Relaxed structures: Ba3ZnSe4

A uniaxial stress strained Ba3ZnSe4 along [0001]. Positive strain is tensile. Indices refer to the conventional cell of the ordered crystal (R-3c). The atoms and the rest of the lattice relaxed, so that the only stress is the imposed one.

Ba3ZnSe4 (R-3c), relaxed in r2SCAN (VASP):
{"group": "R-3c", "cell": {"a": 9.596, "c": 19.72}, "sites": [["Ba", "18e", 0, 0.4009, 0.25], ["Se", "6b", 0, 0, 0], ["Se", "18e", 0, 0.2456, 0.75], ["Zn", "6a", 0, 0, 0.25]]}

Ba3ZnSe4 (R-3c), relaxed in PBEsol (GPAW):
{"group": "R-3c", "cell": {"a": 9.467, "c": 19.513}, "sites": [["Ba", "18e", 0, 0.3999, 0.25], ["Se", "6b", 0, 0, 0], ["Se", "18e", 0, 0.2483, 0.75], ["Zn", "6a", 0, 0, 0.25]]}

Ba3ZnSe4 (R-3c), relaxed in WC (Quantum ESPRESSO):
{"group": "R-3c", "cell": {"a": 9.459, "c": 19.502}, "sites": [["Ba", "18e", 0, 0.4, 0.25], ["Se", "6b", 0, 0, 0], ["Se", "18e", 0, 0.2487, 0.75], ["Zn", "6a", 0, 0, 0.25]]}

Ba3ZnSe4 (R-3c), -0.8% uniaxial strain along [0001], relaxed in r2SCAN (VASP):
{"group": "R-3c", "cell": {"a": 9.612, "c": 19.562}, "sites": [["Ba", "18e", 0, 0.4009, 0.25], ["Se", "6b", 0, 0, 0], ["Se", "18e", 0, 0.2452, 0.75], ["Zn", "6a", 0, 0, 0.25]]}

Ba3ZnSe4 (R-3c), -0.8% uniaxial strain along [0001], relaxed in PBEsol (GPAW):
{"group": "R-3c", "cell": {"a": 9.481, "c": 19.357}, "sites": [["Ba", "18e", 0, 0.3999, 0.25], ["Se", "6b", 0, 0, 0], ["Se", "18e", 0, 0.2479, 0.75], ["Zn", "6a", 0, 0, 0.25]]}

Ba3ZnSe4 (R-3c), +0.8% uniaxial strain along [0001], relaxed in r2SCAN (VASP):
{"group": "R-3c", "cell": {"a": 9.58, "c": 19.877}, "sites": [["Ba", "18e", 0, 0.4009, 0.25], ["Se", "6b", 0, 0, 0], ["Se", "18e", 0, 0.246, 0.75], ["Zn", "6a", 0, 0, 0.25]]}

Ba3ZnSe4 (R-3c), +0.8% uniaxial strain along [0001], relaxed in PBEsol (GPAW):
{"group": "R-3c", "cell": {"a": 9.452, "c": 19.67}, "sites": [["Ba", "18e", 0, 0.3999, 0.25], ["Se", "6b", 0, 0, 0], ["Se", "18e", 0, 0.2487, 0.75], ["Zn", "6a", 0, 0, 0.25]]}

Ba3ZnSe4 (R-3c), +1.6% uniaxial strain along [0001], relaxed in r2SCAN (VASP):
{"group": "R-3c", "cell": {"a": 9.566, "c": 20.035}, "sites": [["Ba", "18e", 0, 0.401, 0.25], ["Se", "6b", 0, 0, 0], ["Se", "18e", 0, 0.2464, 0.75], ["Zn", "6a", 0, 0, 0.25]]}

Ba3ZnSe4 (R-3c), +1.6% uniaxial strain along [0001], relaxed in PBEsol (GPAW):
{"group": "R-3c", "cell": {"a": 9.439, "c": 19.826}, "sites": [["Ba", "18e", 0, 0.3999, 0.25], ["Se", "6b", 0, 0, 0], ["Se", "18e", 0, 0.249, 0.75], ["Zn", "6a", 0, 0, 0.25]]}

Ba3ZnSe4 (R-3c), +1.6% uniaxial strain along [0001], relaxed in WC (Quantum ESPRESSO):
{"group": "R-3c", "cell": {"a": 9.431, "c": 19.814}, "sites": [["Ba", "18e", 0, 0.4, 0.25], ["Se", "6b", 0, 0, 0], ["Se", "18e", 0, 0.2494, 0.75], ["Zn", "6a", 0, 0, 0.25]]}

Ba3ZnSe4 (R-3c), +1.6% uniaxial strain along [0001], other dimensions held, relaxed in r2SCAN (VASP):
{"group": "R-3c", "cell": {"a": 9.596, "c": 20.035}, "sites": [["Ba", "18e", 0, 0.4008, 0.25], ["Se", "6b", 0, 0, 0], ["Se", "18e", 0, 0.2459, 0.75], ["Zn", "6a", 0, 0, 0.25]]}

Ba3ZnSe4 (R-3c), +1.6% uniaxial strain along [0001], other dimensions held, relaxed in PBEsol (GPAW):
{"group": "R-3c", "cell": {"a": 9.467, "c": 19.826}, "sites": [["Ba", "18e", 0, 0.3999, 0.25], ["Se", "6b", 0, 0, 0], ["Se", "18e", 0, 0.2486, 0.75], ["Zn", "6a", 0, 0, 0.25]]}
